Relaxed surfaces of Sc3BiB4O12 (R-3)

Miller indices refer to the conventional cell with roughly a = 4.8 Å, c = 63.0 Å. A slab's termination, or an adsorbate's site, needn't be the most stable one. Unless it was free, the lattice is the bulk crystal's, which may come from another functional.

A (1 0 -1 16) slab (32 B, 8 Bi, 96 O and 24 Sc atoms), relaxed in r2SCAN with the first 72 atoms held:
160
Lattice="4.8479 0 0 0 30.7281 0 0 0 25.6562" pbc="T T F"
O 1.635 1.083 10.643
O 1.729 16.369 10.617
O 3.135 20.135 10.714
O 1.606 23.973 10.84
B 2.424 5.971 11.168
Sc 0 7.867 11.194
O 3.79 1.812 11.328
Bi 0 3.934 11.292
O 1.061 6.067 11.295
B 2.424 9.733 11.252
O 3.806 9.746 11.272
Sc 0 11.611 11.297
O 1.04 13.489 11.347
B 2.424 13.488 11.344
Sc 0 0 11.391
B 2.424 1.888 11.425
Sc 0 15.364 11.391
B 2.424 17.24 11.438
O 3.808 17.239 11.434
B 2.424 28.84 11.356
Sc 0 19.117 11.484
O 1.042 20.982 11.509
B 2.424 20.995 11.529
O 3.787 24.661 11.486
Bi 0 26.794 11.489
O 1.058 28.916 11.453
Sc 0 22.861 11.587
B 2.424 24.757 11.613
O 3.242 6.755 11.942
O 1.713 10.593 12.067
O 3.213 29.645 12.138
O 3.119 14.359 12.164
O 1.847 2.808 12.264
O 1.735 18.116 12.258
O 3.095 21.88 12.353
O 1.879 25.693 12.456
O 0.545 8.095 13.2
O 4.177 11.908 13.304
O 0.577 0.252 13.393
O 0.689 15.672 13.398
O 4.059 4.143 13.518
O 4.153 19.429 13.492
O 0.711 23.195 13.589
O 4.03 27.032 13.715
B 0 9.03 14.043
Sc 2.424 10.926 14.069
B 0 12.792 14.127
O 1.382 12.805 14.147
B 0 1.171 14.231
O 1.366 4.871 14.203
Bi 2.424 6.993 14.167
O 3.485 9.127 14.17
Sc 2.424 14.67 14.172
B 0 16.547 14.219
O 3.464 16.548 14.222
O 3.482 1.248 14.329
Sc 2.424 3.059 14.266
B 0 4.948 14.3
Sc 2.424 18.423 14.266
B 0 20.3 14.313
O 1.384 20.299 14.309
Sc 2.424 22.177 14.359
O 3.466 24.041 14.384
B 0 24.055 14.404
O 1.363 27.72 14.361
Bi 2.424 29.854 14.364
Sc 2.424 25.921 14.462
B 0 27.816 14.489
O 0.818 9.815 14.817
O 4.137 13.652 14.943
O 0.789 1.976 15.013
O 0.695 17.418 15.04
O 3.969 5.88 7.647
O 0.817 9.637 7.738
O 0.41 1.666 7.832
O 3.98 13.403 7.827
O 3.875 28.702 7.817
O 0.848 17.136 7.915
O 3.879 20.88 7.999
O 0.445 24.547 7.96
B 4.739 2.812 8.348
O 3.364 3.009 8.307
O 1.303 6.718 8.29
Bi 2.294 0.774 8.441
Sc 2.426 4.868 8.409
B 4.753 6.724 8.353
B 0.026 10.48 8.442
O 3.476 10.462 8.365
O 1.235 29.424 8.432
Sc 2.327 8.615 8.505
O 1.335 14.196 8.452
B 4.788 14.226 8.537
O 3.485 17.907 8.535
B 4.736 25.641 8.535
O 3.357 25.814 8.508
Sc 2.486 12.367 8.607
B 0.03 17.944 8.627
O 1.269 21.523 8.568
Bi 2.292 23.62 8.643
Sc 2.401 27.653 8.627
B 4.695 29.461 8.572
Sc 2.341 16.092 8.689
B 4.739 21.611 8.741
Sc 2.462 19.787 8.802
O 0.694 3.748 8.995
O 4.138 7.638 9.225
O 0.664 26.574 9.22
O 0.642 11.399 9.308
O 4.188 15.145 9.414
O 0.616 18.866 9.509
O 4.174 30.321 9.526
O 4.269 22.51 9.685
O 2.957 5.008 10.351
O 1.744 8.846 10.444
O 3.114 12.609 10.536
O 2.966 27.857 10.563
O 4.306 5.931 15.093
O 4.158 21.179 15.12
O 0.68 24.941 15.212
O 4.315 28.78 15.306
O 3.003 11.277 15.972
O 3.098 3.466 16.131
O 1.808 14.922 16.147
O 3.084 18.642 16.243
O 1.782 22.388 16.348
O 1.76 7.213 16.436
O 3.134 26.15 16.432
O 1.73 30.039 16.662
B 2.533 12.176 16.915
Sc 4.81 14.001 16.855
Sc 0.023 6.134 17.03
Bi 0.132 10.168 17.013
B 2.394 15.844 17.029
Sc 0.083 17.695 16.967
Sc 4.786 21.421 17.049
B 2.576 4.327 17.085
O 3.914 7.974 17.148
B 2.536 8.147 17.121
O 1.155 12.264 17.088
O 3.787 15.881 17.121
B 2.484 19.561 17.119
Bi 0.13 2.286 17.215
O 1.189 4.363 17.225
O 1.089 19.591 17.205
B 2.398 23.307 17.214
Sc 0.097 25.173 17.152
Sc 4.846 28.919 17.248
O 3.908 0.05 17.349
B 2.533 0.247 17.308
O 3.796 23.326 17.292
B 2.519 27.063 17.304
O 1.121 27.069 17.366
O 1.979 9.24 17.697
O 3.393 12.907 17.657
O 1.576 16.652 17.741
O 2.014 1.393 17.824
O 3.397 5.085 17.84
O 3.292 20.384 17.829
O 1.607 24.15 17.918
O 3.303 27.907 18.01

A (0001) slab (16 B, 4 Bi, 48 O and 12 Sc atoms), relaxed in r2SCAN with the first 42 atoms held:
80
Lattice="4.8479 0 0 0 8.3969 0 0 0 35.9435" pbc="T T F"
Sc 0 2.799 12.704
Sc 2.424 6.997 12.704
O 3.119 0.202 13.954
O 1.04 1.396 13.954
B 2.424 1.399 13.955
O 3.113 2.599 13.954
O 0.695 4.401 13.954
B 0 5.598 13.955
O 3.464 5.595 13.954
O 0.689 6.798 13.954
Sc 0 0 15.206
Sc 2.424 4.198 15.206
O 4.159 1.599 16.458
B 0 2.799 16.457
O 1.384 2.802 16.458
O 4.153 3.996 16.458
O 1.735 5.797 16.458
B 2.424 6.997 16.457
O 3.808 7 16.458
O 1.729 8.194 16.458
Sc 2.424 1.399 17.708
Sc 0 5.598 17.708
B 0 0 18.961
O 3.466 0.023 18.967
O 0.711 1.185 18.967
O 3.095 2.99 18.967
O 1.042 4.222 18.967
B 2.424 4.198 18.961
O 3.135 5.384 18.967
O 0.671 7.188 18.967
Sc 0 2.799 20.197
Sc 2.424 6.997 20.197
O 1.879 0.141 21.503
B 2.424 1.399 21.476
O 3.787 1.557 21.503
O 1.606 2.501 21.503
O 4.303 4.339 21.503
B 0 5.598 21.476
O 1.363 5.755 21.503
O 4.03 6.699 21.503
Bi 0 0 22.962
Bi 2.424 4.198 22.962
Bi 4.686 0.206 7.87
O 3.69 2.215 8.647
O 1.039 1.67 8.823
B 0.095 2.748 8.852
O 0.935 6.985 8.889
O 0.476 3.992 9.016
O 3.083 5.855 9.025
B 2.337 6.935 8.979
O 2.942 8.206 8.972
Sc 4.75 5.502 10.137
Sc 2.513 1.497 10.272
O 4.229 1.206 11.42
O 1.682 3.005 11.448
O 3.753 4.134 11.439
O 1.431 8.395 11.417
B 2.373 4.214 11.453
O 1.702 5.406 11.475
O 4.172 7.214 11.471
B 0.047 8.377 11.455
O 3.332 5.919 24.314
O 1.128 6.829 24.314
O 0.537 4.011 24.407
B 2.487 6.982 24.384
O 2.987 8.269 24.428
O 3.406 2.686 24.537
B 4.778 2.799 24.511
O 0.681 1.64 24.585
Sc 2.353 1.316 25.724
Sc 0.109 5.69 25.732
O 1.866 5.39 26.742
O 4.442 7.271 26.802
B 2.562 4.291 26.919
O 1.928 3.04 27.015
O 3.964 4.221 27.036
B 4.789 0.1 27.102
O 3.833 1.16 27.168
O 1.18 0.631 27.393
Bi 0.188 2.623 28.117
